Crystal record: TiHfMn4 (P-3m1)

This crystal was built from ZrNbMn4 (P-3m1; itself a constructed crystal) by replacing Zr by Ti, then replacing Nb by Hf.

How was it computed?
Our DFT code relaxed the cell in PBEsol, with our DFT code's soft PAW datasets, plane waves to 420 eV, Gaussian smearing of 0.1 eV. That geometry also served for r2SCAN (GPAW). A copy was also relaxed with the hybrid HSE06 (our DFT code) and the machine-learned potential SevenNet-0.

Computing times, on virtual CPUs of a shared AMD EPYC server
Method | k-points | One run
PBEsol (our DFT code) | 8×8×4 | 39 s on 1 CPU
MVS (VASP) | 8×8×4 | not given
r2SCAN (GPAW) | 8×8×4 | not given
HSE06 (our DFT code) | 8×8×4 | 60 s on 8 CPUs
HSE03 (our DFT code) | 8×8×4 | 58 s on 8 CPUs
SevenNet-0 | n/a | under 1 s on 1 CPU
One run is the wall time to compute the 12-atom cell from scratch, at fixed geometry with those k-points, plus any analysis of its bands, orbitals and charges, which differs between methods.

The properties listed below are for a state with no moment on Mn. The formation energy's elemental references include antiferromagnetic fcc Mn. HSE06 tends to make a metal's bands too wide and its moments too large, so a GGA is often nearer to measurement. The density of states is a broadened average over interpolated bands, and can be 20% or more from the value at the Fermi level itself.

What does the calculation predict?
Property | Method and value
Formation energy (eV/atom) | PBEsol gives −0.307, SevenNet-0 gives −0.301
Volume per atom (Å³) | PBEsol gives 12.84, HSE06 gives 12.88, SevenNet-0 gives 13.45
Bulk modulus (GPa) | SevenNet-0 gives 183
Density of states within 0.4 eV of E_F (states/eV per atom) | PBEsol gives 1.31, HSE06 gives 0.62, r2SCAN gives 1.19
Highest phonon at Γ (cm⁻¹) | PBEsol gives 345, SevenNet-0 gives 265

It has no band gap in PBEsol, and the states at the Fermi level are mainly Mn d. It has none in HSE06 or HSE03 either.

What is known of its stability?
At 0 K, PBEsol finds no imaginary vibration at the zone centre.

Where are the atoms?
The crystal is trigonal (P-3m1). Its primitive cell in extended XYZ format, in Å:
12
Lattice="4.7563 0 0 -2.3781 4.1191 0 0 0 7.8654" pbc="T T T"
Mn 0 0 0
Mn 0 0 3.933
Mn -1.153 3.412 5.953
Mn 3.531 0.707 1.912
Mn 0 1.415 5.953
Mn 2.378 2.704 1.912
Mn 1.153 3.412 5.953
Mn 1.225 0.707 1.912
Ti 0 2.746 0.46
Ti 2.378 1.373 7.406
Hf 0 2.746 3.398
Hf 2.378 1.373 4.468